Relaxed structures: CaSr on amorphous HfO2

The learned potential PET-MAD made the oxide and the electrode by melting and quenching. DFT then relaxed the atoms toward forces of 0.1 eV/Å.

A periodic stack of oxide and electrode (Ca12Hf42O84Sr12), relaxed in r2SCAN:
150
Lattice="10.5 0 0 0 10.5 0 0 0 26.0032" pbc="T T T"
O 8.839 3.023 0.165
Hf 3.948 5.753 0.184
Hf 5.395 0.14 0.367
O 1.216 2.177 0.879
Hf 6.946 6.983 0.945
O 6.961 9.088 1.021
O 0.104 7.724 1.067
O 9.005 0.674 1.519
O 0.595 4.615 1.555
O 1.769 10.078 1.603
O 3.509 4.32 1.652
O 5.521 5.865 1.685
O 3.031 6.894 1.677
O 4.598 9.513 1.875
Hf 10.324 9.591 1.929
O 6.003 1.105 2.212
O 8.537 6.54 2.287
Hf 2.031 3.243 2.393
Hf 0.041 6.26 2.481
Hf 2.97 8.78 2.642
Hf 6.779 9.734 3.025
Hf 9.198 1.901 3.167
Hf 4.159 5.61 3.24
O 8.756 8.978 3.223
O 3.067 1.809 3.442
O 6.4 7.707 3.419
O 0.959 7.922 3.412
O 10.494 0.255 3.7
O 0.542 2.813 3.722
Hf 5.03 1.813 3.815
O 8.396 3.545 3.753
O 5.27 3.838 3.882
O 2.37 4.853 3.914
O 7.83 0.758 4.136
O 3.809 7.572 4.075
Hf 8.329 7.246 4.308
O 9.841 5.805 4.365
O 2.43 9.824 4.472
O 5.296 10.307 4.493
Hf 1.493 1.202 4.935
Hf 5.425 7.666 5.307
Hf 9.586 3.913 5.387
O 4.605 5.714 5.393
Hf 1.276 8.374 5.39
O 7.314 8.965 5.363
Hf 9.144 10.27 5.437
O 9.856 1.842 5.573
O 7.04 6.347 5.677
O 9.717 8.221 5.656
O 5.712 2.105 5.804
Hf 6.117 4.288 5.77
O 2.429 2.651 5.991
Hf 2.461 4.777 5.957
O 0.687 10.222 6.319
Hf 6.148 0.123 6.369
O 1.992 6.82 6.367
O 7.995 3.921 6.537
O 0.589 4.564 6.611
O 5.382 8.728 7.023
O 8.028 0.258 7.071
Sr 7.903 7.863 7.766
Sr 3.896 2.348 7.932
Ca 0.896 6.065 8.368
Sr 8.124 2.415 8.495
Sr 1.001 10.348 8.774
Ca 4.663 9.128 9.17
Ca 4.719 5.354 9.715
Ca 8.319 5.628 11.145
Ca 1.458 3.497 11.405
Sr 5.316 1.752 11.627
Sr 8.921 9.594 11.562
Ca 1.998 7.266 11.764
Sr 5.808 8.662 13.564
Sr 1.975 0.266 13.658
Sr 8.742 2.578 13.751
Ca 5.166 4.842 13.974
Sr 9.517 6.562 14.74
Ca 2.732 7.517 15.457
Ca 2.082 3.422 15.983
Ca 5.382 1.371 16.29
Sr 9.241 10.252 16.744
Sr 6.114 7.047 17.829
Ca 2.401 10.487 18.349
Ca 1.859 6.131 18.577
O 5.488 1.449 18.679
O 8.396 0.077 19.089
Hf 4.263 2.993 19.195
O 0.187 4.885 19.451
O 6.048 8.942 19.513
O 7.809 6.683 19.732
Hf 6.558 0.27 19.944
Hf 1.239 3.264 19.923
O 2.966 4.549 19.912
O 5.114 6.56 19.967
Hf 10.046 0.009 20.201
O 2.943 1.81 20.189
O 10.264 2.016 20.467
O 5.466 3.895 20.643
Hf 9.456 6.034 20.62
O 1.648 10.009 20.564
O 9.884 8.529 20.941
Hf 6.516 7.645 21.013
Hf 4.171 5.523 21.33
O 7.351 1.592 21.358
O 8.765 4.177 21.401
Hf 1.41 8.134 21.507
O 5.056 0.434 21.558
Hf 3.119 0.429 21.797
Hf 6.957 3.461 21.89
O 2.459 6.425 21.904
O 7.223 9.502 21.854
O 1.186 3.483 22.004
O 9.832 0.338 22.265
O 8.114 7.036 22.328
O 0.022 6.211 22.38
O 3.163 8.996 22.362
Hf 9.94 2.405 22.515
O 5.144 7.09 22.532
O 3.604 4.306 22.922
Hf 9.062 8.92 22.897
Hf 6.601 0.584 23.186
Hf 1.599 5.104 23.281
O 0.628 8.676 23.284
O 5.647 2.474 23.383
O 7.173 4.696 23.485
O 2.721 1.269 23.561
O 8.148 2.233 23.651
O 10.021 4.082 23.819
Hf 8.899 5.892 23.889
Hf 4.16 8.166 24.002
O 8.107 10.149 24.22
Hf 3.871 2.877 24.327
O 5.285 9.886 24.373
O 0.199 1.752 24.578
O 2.77 6.667 24.642
O 9.213 7.75 24.603
O 2.211 3.925 24.998
O 0.38 5.856 25.035
Hf 7.053 3.568 25.136
Hf 0.811 7.888 25.16
O 2.548 9.187 25.153
Hf 8.944 0.985 25.477
O 5.096 4.08 25.492
O 5.263 7.197 25.517
Hf 1.832 0.56 25.576
O 6.776 1.426 25.586
Hf 0.248 3.698 25.727
O 7.785 5.558 25.72
O 10.479 9.981 25.799
O 3.786 1.323 25.933

A periodic stack of oxide and electrode (Ca12Hf42O84Sr12), relaxed in r2SCAN:
150
Lattice="10.5 0 0 0 10.5 0 0 0 25.5228" pbc="T T T"
O 6.688 8.915 0.05
O 0.645 0.909 0.183
Hf 5.514 3.177 0.244
O 9.372 8.047 0.219
Hf 7.154 0.353 0.353
O 5.097 1.146 0.463
O 7.463 2.412 0.575
Hf 2.473 7.441 0.721
O 1.118 5.804 0.876
O 3.81 9.045 0.856
O 4.058 6.579 1.726
O 7.16 6.973 1.67
Hf 5.486 8.204 1.691
O 8.634 10.405 1.725
O 2.55 0.893 1.782
O 4.168 3.052 1.793
O 6.254 4.388 1.81
O 9.995 3.473 1.94
Hf 0.456 1.476 2.119
Hf 9.789 8.592 2.141
O 1.34 8.132 2.241
O 6.097 10.082 2.268
Hf 7.848 3.213 2.497
Hf 4.45 0.98 2.58
O 9.525 6.553 2.625
Hf 4.35 4.823 2.696
Hf 0.428 5.065 2.688
O 0.29 10.231 3.075
O 6.527 1.868 3.163
O 2.385 4.654 3.309
O 9.088 1.768 3.593
O 3.747 9.66 3.634
Hf 7.674 0.185 3.725
Hf 7.707 6.723 3.704
O 5.803 7.603 3.725
O 8.431 8.698 3.71
O 1.21 2.26 3.85
O 8.018 4.68 3.958
Hf 1.829 9.111 4.034
O 3.981 1.895 4.36
O 4.965 4.712 4.521
O 0.347 7.75 4.612
O 0.161 5 4.804
O 6.058 10.28 5.003
Hf 2.63 3.288 5.091
Hf 10.459 1.444 5.297
O 2.827 7.803 5.285
Hf 4.737 8.566 5.281
O 8.817 0.064 5.559
O 8.434 6.895 5.646
O 0.951 10.143 5.608
Hf 8.786 4.615 5.945
Hf 1.238 6.374 5.921
Hf 9.59 8.683 5.982
Hf 4.949 1.14 6.087
O 2.784 5.097 6.108
O 1.47 2.344 6.376
O 9.284 2.739 6.431
Hf 4.933 5.032 6.49
O 5.271 7.045 6.488
O 4.012 10.016 6.621
O 4.247 2.996 6.707
O 6.948 4.812 6.748
O 0.601 7.869 7.206
Ca 8.052 1.076 7.554
Ca 2.011 9.702 7.641
Ca 7.151 6.916 7.784
Sr 0.609 3.176 8.479
Sr 4.615 2.794 9.339
Sr 0.027 7.042 9.466
Sr 7.511 9.687 10.732
Sr 4.188 6.812 10.894
Ca 0.971 0.08 11.4
Ca 7.993 3.152 11.613
Ca 4.534 0.902 12.8
Sr 1.327 3.878 12.765
Sr 8.447 6.657 13.461
Ca 8.742 0.33 14.278
Ca 5.032 4.371 14.277
Sr 1.59 7.755 14.398
Ca 5.335 8.325 14.546
Sr 2.03 1.347 16.024
Ca 8.867 3.659 16.32
Ca 5.705 1.052 16.763
O 3.662 0.583 17.673
Sr 5.912 6.143 17.848
Sr 8.768 8.503 17.811
Ca 1.775 5.019 17.942
O 6.995 10.473 18.402
Sr 2.63 8.907 18.532
O 9.352 3.072 18.647
O 2.089 2.884 18.699
Hf 7.721 1.814 19.232
O 5.436 2.32 19.255
Hf 3.533 1.559 19.394
O 7.721 6.762 19.509
O 4.761 8.031 19.48
Hf 8.811 4.963 19.58
O 2.246 6.529 19.56
O 4.83 5.086 19.67
O 1.595 0.603 19.848
Hf 0.484 2.502 19.893
O 0.313 4.694 19.94
Hf 5.94 9.655 19.936
O 9.5 1.033 20.206
O 9.954 8.147 20.294
O 7.507 3.616 20.386
Hf 3.918 6.574 20.688
O 6.85 0.795 20.874
Hf 5.421 3.638 20.939
Hf 0.236 9.973 20.974
Hf 0.842 6.496 21.077
O 1.875 8.687 21.119
O 3.746 2.444 21.308
Hf 8.14 7.706 21.32
O 8.962 5.752 21.625
O 6.356 8.745 21.709
O 0.962 2.402 21.884
O 3.854 4.824 22.014
O 6.299 5.437 22.146
O 8.902 9.62 22.071
O 1.291 5.004 22.491
Hf 7.676 1.109 22.634
O 4.322 7.43 22.555
O 6.506 2.845 22.713
Hf 2.594 3.318 22.803
O 9.037 2.645 23.038
Hf 7.918 4.41 22.955
Hf 2.395 8.241 23.033
O 0.65 10.292 22.969
O 0.351 7.433 23.072
O 7.959 7.798 23.522
Hf 4.86 5.596 23.641
Hf 5.633 8.833 23.63
O 6.403 0.241 23.84
O 3.804 9.625 23.788
Hf 0.242 1.727 23.857
O 2.469 1.587 23.96
Hf 9.739 9.02 23.954
Hf 0.65 5.491 24.339
O 8.886 0.38 24.411
O 4.106 3.888 24.448
O 9.099 5.426 24.447
O 2.642 6.535 24.392
O 0.925 3.539 24.467
O 6.646 4.841 24.635
O 5.526 7.088 24.847
O 1.538 8.916 25.006
Hf 7.642 6.75 25.242
Hf 2.706 0.158 25.339

A periodic stack of oxide and electrode (Ca12Hf42O84Sr12), relaxed in r2SCAN:
150
Lattice="10.5 0 0 0 10.5 0 0 0 25.1444" pbc="T T T"
O 6.425 0.835 0.025
O 1.178 0.619 0.086
Hf 1.071 4.353 0.343
O 7.794 2.971 0.612
Hf 6.133 9.489 0.928
O 9.819 5.934 0.952
O 4.753 2.761 1.144
O 1.946 6.074 1.127
O 7.213 5.5 1.228
O 10.282 3.062 1.259
Hf 10.302 0.849 1.539
O 7.377 7.952 1.512
O 2.071 8.913 1.464
O 3.842 0.215 1.587
O 4.505 6.059 1.598
Hf 6.538 1.867 1.786
Hf 0.576 7.536 1.831
O 9.921 9.312 1.794
O 2.405 3.736 1.852
Hf 8.671 4.317 1.996
O 7.332 10.489 2.299
O 5.025 8.545 2.489
O 1.492 0.923 2.627
Hf 3.369 2.059 2.646
Hf 6.149 6.704 2.638
Hf 3.043 5.407 2.986
O 7.917 2.715 3.107
Hf 3.254 9.361 3.122
O 2.271 7.395 3.291
O 5.357 1.487 3.377
Hf 8.618 9.284 3.514
O 9.589 0.73 3.589
O 10.054 7.495 3.604
O 9.685 4.833 3.672
O 7.065 5.132 3.677
O 3.993 3.675 4.005
O 7.373 7.752 4.175
O 4.699 6.216 4.254
O 3.256 0.895 4.417
O 1.508 2.783 4.451
O 1.732 5.404 4.598
Hf 0.912 0.784 4.685
O 1.751 9.385 4.699
Hf 8.47 6.117 4.92
Hf 8.263 2.079 4.96
Hf 5.638 4.427 5.142
Hf 1.164 7.393 5.102
O 4.614 9.224 5.11
O 7.455 0.17 5.171
Hf 5.399 0.653 5.21
Hf 0.219 4.156 5.396
O 6.374 2.591 5.56
O 10.056 2.022 5.867
Hf 3 2.794 5.883
O 8.597 4.134 5.864
O 10.244 6.16 6.05
Hf 4.919 7.455 6.002
O 6.588 5.999 6.159
O 2.91 7.374 6.312
O 4.272 4.29 6.622
O 4.273 1.356 6.735
Ca 2.89 9.857 6.878
O 1.524 3.74 6.976
Sr 8.369 9.485 7.297
Ca 0.424 2.02 8.067
Sr 7.563 4.979 8.249
Sr 2.619 5.639 8.157
Sr 4.699 1.921 9.053
Ca 5.363 8.546 9.905
Ca 1.594 9.872 10.696
Sr 8.097 1.073 11.028
Sr 9.223 7.177 11.638
Sr 4.645 5.293 11.924
Sr 0.893 3.595 12.511
Ca 4.041 1.192 13.215
Sr 7.435 3.829 14.03
Ca 2.476 7.875 14.009
Ca 6.522 8.842 14.05
Ca 10.165 10.468 14.156
Ca 3.148 4.438 16.301
Ca 5.83 1.641 16.867
Ca 9.875 2.675 16.855
Sr 9.357 6.259 16.958
Ca 5.523 6.814 17.036
Sr 2.293 0.536 17.387
Sr 8.699 9.9 17.879
O 3.97 5.567 18.079
O 7.145 6.023 18.51
O 9.351 4.15 18.59
O 0.86 6.198 18.599
O 0.794 2.236 18.774
O 0.539 9.793 18.905
O 6.445 2.57 18.956
Hf 0.862 4.256 19.197
O 5.252 7.773 19.158
O 9.098 7.884 19.227
Hf 7.559 4.294 19.425
Hf 0.665 7.893 19.572
Hf 4.555 9.649 19.629
O 6.655 9.841 19.646
O 8.961 1.069 19.701
Hf 4.456 2.897 19.77
Hf 4.045 6.182 19.943
Hf 7.225 7.573 19.988
O 2.803 8.038 20.018
O 2.648 0.363 20.102
O 2.737 4.061 20.051
Hf 0.465 0.853 20.205
O 5.444 4.594 20.359
Hf 7.195 1.224 20.581
O 5.026 1.132 20.677
O 8.092 5.756 20.959
O 0.339 4.644 21.125
O 7.429 3.218 21.328
O 5.664 6.742 21.434
O 0.476 7.539 21.525
O 1.407 2.004 21.741
O 2.855 6.017 21.691
O 7.544 8.436 21.83
O 4.301 9.361 21.841
O 10.125 0.035 22.021
Hf 3.326 0.883 21.979
O 3.79 2.918 22.137
Hf 2.575 8.065 22.234
Hf 2.096 4.203 22.259
Hf 6.569 4.986 22.322
Hf 9.847 6.001 22.395
O 7.418 0.609 22.488
Hf 5.642 8.203 22.945
O 2.051 10.057 22.944
Hf 8.74 9.492 23.107
O 9.529 2.754 23.378
Hf 0.406 1.381 23.477
O 8.227 5.325 23.492
O 6.06 3.4 23.604
O 0.741 5.239 23.595
O 9.437 7.652 23.757
Hf 7.739 2.105 23.928
O 3.859 0.994 24.01
O 5.963 6.43 24.026
O 1.838 2.948 24.139
O 3.436 4.837 24.105
O 2.211 7.867 24.241
Hf 4.234 2.944 24.341
O 7.153 8.797 24.352
O 9.201 0.487 24.58
O 4.608 8.725 24.839
Hf 3.752 6.662 24.865
Hf 7.918 6.789 24.964
Hf 2.793 9.886 24.966

A periodic stack of oxide and electrode (Ca12Hf42O84Sr12), relaxed in r2SCAN:
150
Lattice="10.5 0 0 0 10.5 0 0 0 25.2068" pbc="T T T"
O 9.31 9.135 0.052
O 10.085 0.941 0.221
Hf 6.187 4.925 0.188
O 5.055 0.676 0.314
Hf 7.854 7.76 0.577
Hf 3.897 7.642 0.688
Hf 3.679 2.219 0.776
O 9.78 6.664 0.866
O 2.038 1.148 1.1
O 7.569 0.692 1.199
O 9.605 3.519 1.208
O 2.187 6.502 1.215
O 5.865 8.24 1.211
O 4.691 5.834 1.322
O 1.001 9.58 1.684
O 7.453 5.976 1.751
O 3.688 9.29 1.786
Hf 5.777 10.139 1.883
Hf 9.561 10.138 1.917
Hf 7.922 2.583 2.071
O 6.11 3.677 2.066
O 3.272 3.501 2.27
O 8.03 8.864 2.447
Hf 9.608 5.391 2.473
O 4.23 1.18 2.665
Hf 2.448 0.044 2.825
Hf 2.923 5.452 2.92
O 9.331 1.293 3.043
O 0.836 4.563 3.198
Hf 5.926 5.752 3.218
O 4.297 7.008 3.406
O 8.421 4.086 3.466
Hf 4.743 3.088 3.756
O 9.58 6.862 3.812
O 10.192 9.4 3.84
O 6.786 1.977 3.879
O 5.789 9.764 3.896
O 1.462 1.37 4.209
Hf 8.263 8.301 4.441
O 1.983 6.614 4.508
O 2.725 9.29 4.547
O 6.568 7.265 4.727
Hf 1.145 3.37 4.811
O 3.049 4.205 4.82
O 6.046 4.449 4.848
Hf 10.004 0.654 4.947
Hf 4.59 8.348 4.889
Hf 0.858 8.15 5.106
Hf 7.844 3.452 5.346
Hf 6.206 0.654 5.445
O 4.501 1.793 5.441
O 9.76 2.605 5.416
O 8.182 10.229 5.429
O 9.403 7.851 6.13
O 0.618 10.009 6.196
Ca 2.721 0.449 6.334
O 4.198 7.009 6.322
O 0.795 4.633 6.396
O 8.373 5.003 6.446
Hf 2.686 5.719 6.392
O 5.086 9.729 6.433
O 6.955 2.161 6.608
O 1.29 7.224 6.929
Sr 6.28 6.045 7.049
Hf 9.944 6.073 7.044
Ca 4.86 2.756 7.596
Sr 9.409 9.635 8.024
Ca 1.088 3.452 8.585
Sr 5.303 9.222 8.845
Ca 1.519 7.355 9.406
Sr 4.315 5.188 10.644
Sr 8.502 6.374 10.553
Sr 7.509 2.22 10.846
Sr 2.789 0.784 10.91
Ca 9.681 9.793 12.383
Ca 0.654 3.713 12.532
Sr 2.049 7.353 13.484
Sr 5.691 9.462 13.541
Ca 5.016 3.281 13.982
Sr 8.52 6.053 14.549
Ca 1.919 0.824 14.816
Ca 8.638 1.762 15.385
Sr 1.906 4.586 16.536
Ca 2.873 8.547 17.227
Ca 4.577 1.447 17.328
Sr 7.616 9.219 17.34
Ca 6.124 4.624 17.466
O 8.918 0.97 17.566
Hf 0.22 0.436 18.54
O 0.858 8.952 18.549
O 0.931 4.842 18.74
O 8.07 4.369 18.774
Hf 8.063 2.408 18.948
O 5.957 2.657 18.87
Hf 0.725 6.949 19.04
O 4.163 8.282 19.11
O 8.179 7.837 19.222
O 5.865 5.884 19.347
O 10.034 2.355 19.448
O 3.883 0.979 19.486
O 6.543 10.093 19.502
O 3.492 4.168 19.608
Hf 3.935 6.322 19.667
Hf 1.439 3.328 19.816
Hf 7.799 6.006 20.02
O 9.351 10.374 19.994
Hf 4.686 9.8 20.272
Hf 4.663 2.672 20.414
O 9.852 6.161 20.359
O 1.204 0.999 20.465
O 2.012 6.836 20.578
Hf 7.83 9.19 20.762
O 7.902 2.113 20.995
Hf 9.834 1.345 21.454
O 0.29 3.522 21.559
O 4.333 6.819 21.643
O 7.492 7.305 21.63
O 2.955 9.384 21.582
O 2.87 2.887 21.722
O 4.627 0.935 21.854
O 8.124 4.777 21.905
O 5.881 9.204 21.887
Hf 2.506 0.843 22.011
O 5.432 3.566 22.045
Hf 10.042 5.259 22.138
Hf 2.532 7.559 22.413
O 8.807 10.168 22.37
Hf 7.273 3.075 22.806
O 0.456 7.034 22.835
Hf 5.972 7.296 22.974
O 0.767 0.715 23.085
O 9.193 2.211 23.349
Hf 3.647 4.155 23.309
O 6.723 1.205 23.485
O 2.562 5.82 23.642
Hf 5.187 10.388 23.595
O 5.156 5.561 23.718
O 3.133 0.375 23.962
O 4.422 8.295 23.999
O 10.436 4.813 24.133
Hf 8.368 0.227 24.216
O 6.932 9.19 24.288
O 7.263 6.496 24.392
O 1.899 8.369 24.491
O 2.155 3.127 24.573
Hf 0.092 2.907 24.765
O 4.735 3.411 24.781
O 7.446 3.539 24.777
Hf 0.86 6.56 24.823
Hf 1.377 10.306 24.893

A periodic stack of oxide and electrode (Ca12Hf42O84Sr12), relaxed in r2SCAN:
150
Lattice="10.5 0 0 0 10.5 0 0 0 25.2599" pbc="T T T"
Hf 1.363 1.449 0.202
Hf 2.206 5.06 0.182
Hf 4.943 0.061 0.332
Hf 6.054 4.204 0.266
Hf 7.232 7.181 0.288
Hf 0.037 8.454 0.559
O 9.912 2.078 0.803
O 7.901 5.343 0.849
Hf 7.991 1.205 0.972
O 5.881 2.244 1.059
O 1.315 10.008 1.054
O 0.306 4.607 1.323
O 1.641 7.488 1.358
O 9.151 9.79 1.609
O 6.557 10.465 1.775
O 1.671 2.215 2.048
O 2.647 5.314 2.059
O 4.256 9.324 2.092
O 9.872 7.271 2.236
O 5.885 4.617 2.295
O 7.117 7.486 2.268
Hf 10.236 3.064 2.612
Hf 2.389 9.007 2.557
O 8.001 2.477 2.752
Hf 0.966 5.961 2.935
O 4.353 1.263 2.952
Hf 7.597 5.537 3.015
Hf 5.831 2.74 3.091
Hf 8.66 8.612 3.178
O 9.367 4.74 3.369
Hf 5.591 10.189 3.625
Hf 2.667 2.134 3.747
O 1.961 0.093 3.817
O 1.304 3.878 3.875
O 1.902 7.653 4.004
O 10.009 1.642 4.055
O 4.247 3.355 4.308
O 8.156 6.806 4.545
O 7.336 9.467 4.471
O 6.404 1.407 4.606
O 6.935 4.165 4.671
O 10.019 9.104 4.665
Hf 8.287 2.384 5.018
O 0.406 5.923 5.109
O 4.509 9.675 5.209
Hf 0.553 0.365 5.282
O 1.774 2.035 5.652
Hf 4.936 4.665 5.717
O 5.366 6.574 5.751
Hf 1.187 4.068 5.936
O 9.55 3.676 5.997
Hf 8.991 5.693 5.992
Hf 1.103 7.736 5.979
O 9.119 0.711 6.224
O 2.951 4.87 6.202
Hf 8.404 9.275 6.332
Hf 4.819 8.254 6.552
O 9.488 7.6 6.771
O 1.024 9.639 6.789
O 2.872 7.752 6.94
Sr 5.34 1.354 6.965
O 6.596 9.115 7.133
O 5.247 3.801 7.384
Sr 9.483 1.703 8.473
Sr 2.953 5.664 8.505
Ca 2.393 9.409 8.64
Ca 9.707 7.217 9.03
Sr 6.721 4.541 9.155
Ca 6.408 9.224 9.52
Ca 3.634 2.028 10.719
Sr 0.325 4.294 11.384
Sr 0.195 10.236 11.976
Ca 4.27 5.904 12.109
Sr 8.078 7.007 12.839
Sr 7.369 2.454 13.182
Sr 4.552 9.698 13.551
Sr 2.534 3.19 14.491
Ca 1.382 7.025 14.522
Sr 6.037 5.424 15.826
Ca 1.329 10.405 15.842
Sr 8.239 9.39 16.267
Ca 9.561 4.732 16.89
Ca 4.36 8.564 17.312
Ca 4.478 1.919 17.601
O 7.408 5.093 17.907
O 0.921 10.11 18.017
Hf 0.545 7.901 18.183
Ca 3.305 5.586 18.264
O 0.246 5.939 18.514
O 8.969 8.247 18.527
Ca 0.267 1.844 18.602
O 5.318 7.023 18.74
O 2.558 7.975 18.686
O 4.474 3.701 19.091
Hf 7.329 6.748 19.148
O 2.677 1.411 19.194
O 6.299 1.664 19.191
O 9.293 3.636 19.194
Hf 7.246 3.571 19.323
Hf 2.24 9.894 19.591
O 4.363 9.709 19.675
O 6.931 9.008 20.01
O 0.478 8.715 20.139
Hf 0.094 4.919 20.202
O 2.325 5.041 20.152
Hf 9.044 9.373 20.269
Hf 3.164 3.006 20.372
O 9.782 0.732 20.452
Hf 5.76 0.432 20.592
Hf 5.093 7.898 20.606
O 0.96 2.976 20.801
O 8.841 6.178 20.861
O 7.343 3.391 21.345
O 1.913 0.143 21.478
O 4.472 1.757 21.514
O 7.377 0.507 21.844
Hf 6.966 5.457 21.835
O 0.724 5.976 21.894
O 4.892 6.221 21.938
O 3.098 7.979 21.856
Hf 0.291 1.504 21.969
Hf 2.743 5.852 22.025
O 8.976 8.716 22.143
O 3.184 3.866 22.334
O 5.511 9.101 22.259
Hf 9.719 6.846 22.965
Hf 7.445 2.215 23.1
O 9.498 2.589 23.058
Hf 2.132 9.383 23.09
O 6.941 7.21 23.244
Hf 7.362 9.383 23.222
O 8.614 5.164 23.306
O 5.935 3.701 23.436
Hf 4.205 2.597 23.573
O 0.907 0.525 23.703
Hf 4.778 7.541 23.717
O 0.707 8.291 23.805
O 5.672 1.097 23.921
O 3.043 6.322 24.004
O 8.106 0.427 24.366
O 3.656 9.209 24.382
O 1.275 3.324 24.547
O 0.249 5.847 24.498
Hf 9.738 4.075 24.711
O 8.847 7.997 24.682
O 6.1 8.901 24.909
O 3.342 1.289 24.993
O 7.827 3.038 25.009
O 3.974 3.942 25.129
O 5.513 6.221 25.127

A periodic stack of oxide and electrode (Ca12Hf42O84Sr12), relaxed in r2SCAN:
150
Lattice="10.5 0 0 0 10.5 0 0 0 25.2021" pbc="T T T"
O 3.55 3.687 0.09
Hf 8.357 5.308 0.105
O 9.575 0.009 0.175
Hf 2.755 1.716 0.298
O 1.464 5.762 0.312
Hf 6.231 2.778 0.5
Hf 5.445 10.172 0.647
Hf 5.773 6.885 0.895
O 1.437 8.299 0.893
O 4.221 8.534 0.941
O 8.121 3.449 1.007
O 6.971 8.719 1.087
O 4.644 1.562 1.323
O 3.89 6.075 1.286
O 2.091 0.32 1.648
O 9.836 5.195 1.586
O 9.606 7.906 1.74
Hf 10.306 3.21 1.773
O 7.399 6.066 1.849
Hf 0.135 9.758 1.752
O 1.96 2.876 1.909
Hf 0.717 6.676 2.008
O 5.448 3.908 2.131
Hf 3.462 4.364 2.305
O 10.229 1.314 2.467
O 6.998 1.945 2.661
O 5.421 10.158 2.716
O 8.594 9.846 2.926
O 5.599 7.508 3.033
Hf 7.872 7.942 3.029
Hf 7.179 4.175 3.213
Hf 3.917 8.808 3.16
O 2.235 7.608 3.291
O 1.515 5.245 3.415
Hf 1.838 1.351 3.476
Hf 5.29 1.497 3.664
O 0.809 9.903 3.711
Hf 8.562 1.099 3.814
O 3.544 2.711 3.836
O 8.947 3.268 3.799
O 4.167 5.346 4.033
O 3.468 0.144 4.208
O 7.394 5.854 4.32
O 9.562 7.488 4.296
Hf 0.338 3.919 4.686
O 5.991 3.419 4.768
O 6.803 0.795 4.981
Hf 2.529 6.438 5.019
O 0.837 2.06 5.104
Hf 5.59 6.722 5.106
O 4.041 8.185 5.109
O 7.119 8.294 5.063
Hf 0.139 8.99 5.372
O 9.289 0.147 5.535
Hf 4.026 3.789 5.736
O 2.027 4.522 5.816
O 9.584 4.924 6.01
Hf 8.563 6.646 6
O 1.143 7.307 6.166
O 4.129 5.91 6.349
O 3.924 1.796 6.431
O 1.632 9.908 6.433
Hf 7.454 9.889 6.397
Hf 3.728 10.327 6.358
O 6.753 6.209 6.755
Sr 7.42 3.519 6.942
O 9.083 8.455 6.859
O 5.531 9.81 7.028
Ca 0.374 1.195 7.231
Ca 0.681 4.907 7.841
Ca 1.815 8.427 8.271
Sr 5.001 5.983 8.614
Ca 3.936 2.409 8.853
Ca 8.954 8.344 9.237
Ca 5.447 9.693 9.371
Sr 8.589 1.447 10.368
Sr 7.824 5.201 11.347
Ca 1.87 0.134 11.361
Ca 1.2 6.382 11.463
Sr 3.745 3.838 12.89
Sr 4.68 7.999 13.111
Sr 9.204 8.858 13.559
Sr 6.414 1.377 14.069
Sr 10.268 2.594 14.176
Ca 7.277 5.451 15.155
Sr 2.559 0.299 15.761
Sr 0.829 6.009 15.985
Ca 6.107 9.303 17.003
Ca 4.854 3.545 17.44
Ca 8.346 2.857 17.776
Sr 10.002 9.489 18.049
O 10.296 6.855 18.289
O 1.852 0.115 18.437
O 6.989 4.597 18.404
O 7.717 8.356 18.378
Hf 8.239 6.405 18.451
Hf 1.145 2.055 18.665
O 5.256 9.566 19.133
O 9.766 1.671 19.251
O 1.375 4.022 19.258
Hf 3.559 0.067 19.611
O 4.668 3.848 19.734
Hf 0.631 5.918 19.893
O 2.702 1.95 20.029
O 6.754 6.655 20.02
O 9.196 5.256 20.07
Hf 6.835 8.835 20.21
O 2.699 5.973 20.303
O 8.939 9.743 20.274
Hf 6.395 4.668 20.351
Hf 2.912 3.883 20.678
O 7.707 3.058 20.763
O 2.79 9.108 20.807
Hf 8.612 1.165 20.957
O 6.757 0.35 21.181
O 0.592 7.45 21.157
O 5.199 8.095 21.527
O 4.194 0.612 21.673
Hf 3.364 7.294 21.664
O 0.701 4.675 21.766
Hf 9.138 4.274 21.865
O 4.903 5.467 21.858
Hf 9.873 8.776 21.914
O 7.874 8.147 21.988
O 0.619 10.449 22.129
O 9.693 2.368 22.318
O 7.406 5.212 22.27
O 2.911 3.488 22.693
Hf 6.43 6.952 22.706
Hf 2.655 10.268 22.665
O 8.653 0.097 22.941
Hf 5.794 0.736 22.948
O 2.712 5.953 23.334
O 2.812 8.455 23.349
O 5.634 2.739 23.57
Hf 4.531 4.531 23.677
Hf 10.305 1.066 23.77
Hf 1.266 4.535 23.757
O 9.687 4.866 23.836
O 9.821 8.287 23.808
O 6.201 9.373 23.824
O 1.673 0.571 24.236
O 4.893 6.75 24.178
O 4.115 0.422 24.279
O 7.51 7.036 24.524
Hf 8.176 9.146 24.506
O 0.735 2.798 24.846
O 6.834 0.945 25.025
O 6.265 4.789 24.98
Hf 2.851 7.271 25.031
